Relaxed structures: Pn-3m Cu2O(110) on Pm-3m K3OI(110)

3 cells of Cu2O(110) on 2 of K3OI(110), with [1-11] along [1-10]; the film is strained by +1.3% and +1.3% in the plane and −2.1% along its normal. The learned potential PET-MAD placed the film on the substrate, for up to three pairs of terminations. DFT then relaxed up to 6 Å on each side of the interface, with the rest of the substrate held and the rest of the film rigid, and the same atoms of each slab alone.

The interface (96 Cu, 10 I, 30 K and 58 O atoms), relaxed in r2SCAN+rVV10:
194
Lattice="0 7.4361 0 -10.5163 0 0 0 0 56" pbc="T T F"
K -7.89 5.526 7.461
K -2.631 5.526 7.461
K -10.515 3.362 9.024
K -5.257 3.362 9.024
I -10.514 7.195 9.042
I -5.256 7.195 9.042
O -7.892 3.775 9.088
O -2.634 3.775 9.088
K -7.891 1.714 10.714
K -2.633 1.714 10.714
K -7.89 5.486 11.012
K -2.632 5.486 11.012
O -7.887 0 12.736
K -5.258 0 12.736
O -2.629 0 12.736
K 0 0 12.736
I -5.258 3.718 12.736
I 0 3.718 12.736
K -7.887 1.859 14.595
K -2.629 1.859 14.595
K -7.887 5.577 14.595
K -2.629 5.577 14.595
I -5.258 0 16.455
I 0 0 16.455
O -7.887 3.718 16.455
K -5.258 3.718 16.455
O -2.629 3.718 16.455
K 0 3.718 16.455
K -7.887 1.859 18.314
K -2.629 1.859 18.314
K -7.887 5.577 18.314
K -2.629 5.577 18.314
K -10.509 0.001 20.086
I -5.249 3.705 20.145
K -5.246 7.434 20.115
O -2.635 0.026 20.167
I -10.509 3.703 20.172
O -7.856 7.399 20.162
K -7.776 5.502 21.95
K -2.735 1.873 22.041
K -7.764 1.76 22.085
K -2.705 5.635 22.056
I -10.364 7.346 23.461
I -5.265 7.432 23.712
K -0.078 3.557 23.751
O -2.641 3.763 23.913
O -7.901 3.633 23.987
K -5.181 3.599 24.764
Cu -2.364 4.55 25.473
K -7.881 6.004 25.47
K -2.322 0.258 25.594
Cu -8.315 2.975 25.573
Cu -6.798 1.403 26.542
O -2.054 5.375 27.152
O -9.027 2.896 27.313
O -5.508 0.344 27.425
O -5.559 4.155 27.392
Cu -9.086 1.062 27.53
Cu -0.342 5.967 27.544
O -9.18 6.674 27.508
O -2.177 1.74 27.603
Cu -5.487 5.952 27.644
Cu -7.264 3.53 27.718
Cu -2.059 3.56 27.682
Cu -3.91 1.186 27.839
Cu -2.927 5.926 28.721
Cu -9.944 3.536 28.78
Cu -4.652 3.559 28.87
Cu -8.237 6.022 28.929
Cu -6.34 0.952 28.983
Cu -1.198 1.061 28.96
O -0.281 4.127 30.318
O -7.228 5.383 30.343
O -3.727 6.589 30.277
O -0.228 0.37 30.36
Cu -9.032 1.033 30.376
Cu -3.768 1.008 30.41
O -7.318 1.699 30.36
O -3.757 2.868 30.351
Cu -7.273 3.542 30.376
Cu -2.026 3.516 30.365
Cu -5.48 5.996 30.352
Cu -0.26 5.966 30.352
Cu -6.399 1.037 31.795
Cu -1.142 1.037 31.799
Cu -9.905 3.516 31.795
Cu -4.647 3.515 31.799
Cu -8.153 5.994 31.799
Cu -2.894 5.994 31.795
O -5.501 0.4 33.265
Cu -9.03 1.038 33.264
Cu -3.771 1.032 33.264
O -2.045 1.674 33.266
O -9.006 2.879 33.265
Cu -7.277 3.51 33.264
Cu -2.019 3.516 33.264
O -5.55 4.153 33.266
O -1.995 5.357 33.265
Cu -5.524 5.995 33.264
Cu -0.266 5.989 33.264
O -9.056 6.632 33.266
Cu -6.4 1.037 34.734
Cu -1.141 1.037 34.73
Cu -9.905 3.515 34.734
Cu -4.646 3.516 34.73
Cu -8.152 5.994 34.73
Cu -2.895 5.994 34.734
O -0.242 0.4 36.2
Cu -9.029 1.032 36.199
Cu -3.772 1.038 36.199
O -7.303 1.674 36.201
O -3.748 2.879 36.2
Cu -7.277 3.516 36.199
Cu -2.018 3.51 36.199
O -0.292 4.153 36.201
O -7.253 5.357 36.2
Cu -5.524 5.989 36.199
Cu -0.266 5.995 36.199
O -3.797 6.632 36.201
Cu -6.399 1.037 37.666
Cu -1.142 1.037 37.67
Cu -9.905 3.516 37.666
Cu -4.647 3.515 37.67
Cu -8.153 5.994 37.67
Cu -2.894 5.994 37.666
O -5.501 0.4 39.135
Cu -9.03 1.038 39.134
Cu -3.771 1.032 39.134
O -2.045 1.674 39.136
O -9.006 2.879 39.135
Cu -7.277 3.51 39.134
Cu -2.019 3.516 39.134
O -5.55 4.153 39.136
O -1.995 5.357 39.135
Cu -5.524 5.995 39.134
Cu -0.266 5.989 39.134
O -9.056 6.632 39.136
Cu -6.4 1.037 40.605
Cu -1.141 1.037 40.601
Cu -9.905 3.515 40.605
Cu -4.646 3.516 40.601
Cu -8.152 5.994 40.601
Cu -2.895 5.994 40.605
O -0.242 0.4 42.07
Cu -9.029 1.032 42.069
Cu -3.772 1.038 42.069
O -7.303 1.674 42.071
O -3.748 2.879 42.07
Cu -7.277 3.516 42.069
Cu -2.018 3.51 42.069
O -0.292 4.153 42.071
O -7.253 5.357 42.07
Cu -5.524 5.989 42.069
Cu -0.266 5.995 42.069
O -3.797 6.632 42.071
Cu -6.399 1.037 43.536
Cu -1.142 1.037 43.54
Cu -9.905 3.516 43.536
Cu -4.647 3.515 43.54
Cu -8.153 5.994 43.54
Cu -2.894 5.994 43.536
O -5.549 0.436 45.037
Cu -9.097 1.068 44.985
Cu -3.821 1.083 44.982
O -2.08 1.701 44.951
O -9.055 2.914 45.037
Cu -2.086 3.547 44.985
Cu -7.326 3.562 44.982
O -5.586 4.18 44.951
O -2.044 5.393 45.037
Cu -5.592 6.026 44.985
Cu -0.315 6.041 44.982
O -9.091 6.658 44.951
Cu -1.03 0.958 46.284
Cu -4.535 3.437 46.284
Cu -8.041 5.915 46.284
Cu -6.482 1.091 46.506
Cu -9.987 3.57 46.506
Cu -2.976 6.048 46.506
Cu -3.972 1.074 47.798
Cu -9.137 1.2 47.798
Cu -7.477 3.552 47.798
Cu -2.126 3.678 47.798
Cu -0.467 6.031 47.798
Cu -5.632 6.157 47.798
O -0.298 0.432 47.939
O -7.423 1.753 47.914
O -3.804 2.911 47.939
O -0.412 4.231 47.914
O -7.309 5.389 47.939
O -3.917 6.71 47.914
Cu -1.759 1.456 48.567
Cu -5.264 3.935 48.567
Cu -8.77 6.413 48.567

The strained slab of Pn-3m Cu2O(110) alone (96 Cu and 48 O atoms), relaxed in r2SCAN+rVV10:
144
Lattice="0 7.4361 0 -10.5163 0 0 0 0 35.84" pbc="T T F"
Cu -0.039 3.31 7.114
Cu -7.272 1.471 7.165
Cu -2.192 7.391 7.263
O -2.308 5.493 7.354
O -5.693 0.552 7.481
O -8.867 2.527 7.536
O -2.267 1.82 7.615
Cu -2.318 3.664 7.558
Cu -0.484 5.694 7.608
O -5.678 4.368 7.746
O -9.316 6.314 7.672
Cu -9.424 0.7 7.845
Cu -4.084 1.398 7.763
Cu -5.683 6.171 7.792
Cu -7.381 3.731 7.903
Cu -3.054 5.878 9.036
Cu -1.216 1.304 9.114
Cu -4.721 3.659 9.11
Cu -8.323 5.85 9.119
Cu -6.235 0.931 9.273
Cu -9.579 3.272 9.274
O -0.312 0.409 10.49
Cu -3.796 1.075 10.532
O -3.735 2.93 10.514
Cu -1.99 3.548 10.528
O -0.236 4.133 10.504
Cu -0.29 5.986 10.538
Cu -9.073 0.998 10.57
O -7.344 1.656 10.592
Cu -7.295 3.509 10.587
O -7.246 5.362 10.554
Cu -5.531 6.06 10.552
O -3.775 6.658 10.558
Cu -6.385 1.036 12.001
Cu -1.127 1.035 12.005
Cu -9.89 3.514 12.001
Cu -4.633 3.514 12.005
Cu -8.138 5.993 12.005
Cu -2.879 5.993 12.001
O -5.486 0.399 13.471
Cu -9.015 1.036 13.47
Cu -3.757 1.03 13.47
O -2.03 1.673 13.472
O -8.992 2.877 13.471
Cu -7.262 3.509 13.47
Cu -2.004 3.515 13.47
O -5.536 4.152 13.472
O -1.981 5.356 13.471
Cu -5.51 5.994 13.47
Cu -0.251 5.988 13.47
O -9.041 6.63 13.472
Cu -6.386 1.035 14.941
Cu -1.127 1.036 14.936
Cu -9.891 3.514 14.941
Cu -4.632 3.514 14.936
Cu -8.137 5.993 14.936
Cu -2.88 5.993 14.941
O -0.228 0.399 16.406
Cu -9.015 1.03 16.405
Cu -3.757 1.036 16.405
O -7.288 1.673 16.407
O -3.733 2.877 16.406
Cu -7.263 3.515 16.405
Cu -2.004 3.509 16.405
O -0.278 4.152 16.407
O -7.239 5.356 16.406
Cu -5.509 5.988 16.405
Cu -0.252 5.994 16.405
O -3.783 6.63 16.407
Cu -6.385 1.036 17.872
Cu -1.127 1.035 17.876
Cu -9.89 3.514 17.872
Cu -4.633 3.514 17.876
Cu -8.138 5.993 17.876
Cu -2.879 5.993 17.872
O -5.486 0.399 19.341
Cu -9.015 1.036 19.34
Cu -3.757 1.03 19.34
O -2.03 1.673 19.342
O -8.992 2.877 19.341
Cu -7.262 3.509 19.34
Cu -2.004 3.515 19.34
O -5.536 4.152 19.342
O -1.981 5.356 19.341
Cu -5.51 5.994 19.34
Cu -0.251 5.988 19.34
O -9.041 6.63 19.342
Cu -6.386 1.035 20.811
Cu -1.127 1.036 20.807
Cu -9.891 3.514 20.811
Cu -4.632 3.514 20.807
Cu -8.137 5.993 20.807
Cu -2.88 5.993 20.811
O -0.228 0.399 22.276
Cu -9.015 1.03 22.276
Cu -3.757 1.036 22.275
O -7.288 1.673 22.277
O -3.733 2.877 22.276
Cu -7.263 3.515 22.275
Cu -2.004 3.509 22.276
O -0.278 4.152 22.277
O -7.239 5.356 22.276
Cu -5.509 5.988 22.276
Cu -0.252 5.994 22.275
O -3.783 6.63 22.277
Cu -6.385 1.036 23.742
Cu -1.127 1.035 23.746
Cu -9.89 3.514 23.742
Cu -4.633 3.514 23.746
Cu -8.138 5.993 23.746
Cu -2.879 5.993 23.742
O -5.535 0.434 25.244
Cu -9.083 1.067 25.191
Cu -3.806 1.082 25.189
O -2.066 1.7 25.157
O -9.04 2.913 25.244
Cu -2.072 3.546 25.191
Cu -7.312 3.561 25.189
O -5.571 4.178 25.157
O -2.029 5.392 25.244
Cu -5.577 6.024 25.191
Cu -0.301 6.04 25.189
O -9.076 6.657 25.157
Cu -1.016 0.957 26.49
Cu -4.521 3.435 26.49
Cu -8.026 5.914 26.49
Cu -6.467 1.09 26.712
Cu -9.973 3.568 26.712
Cu -2.962 6.047 26.712
Cu -3.957 1.072 28.004
Cu -9.123 1.198 28.004
Cu -7.463 3.551 28.004
Cu -2.112 3.677 28.004
Cu -0.452 6.03 28.004
Cu -5.617 6.156 28.004
O -0.284 0.431 28.145
O -7.408 1.751 28.12
O -3.789 2.909 28.145
O -0.397 4.23 28.12
O -7.295 5.388 28.145
O -3.903 6.709 28.12
Cu -1.745 1.455 28.773
Cu -5.25 3.933 28.773
Cu -8.755 6.412 28.773
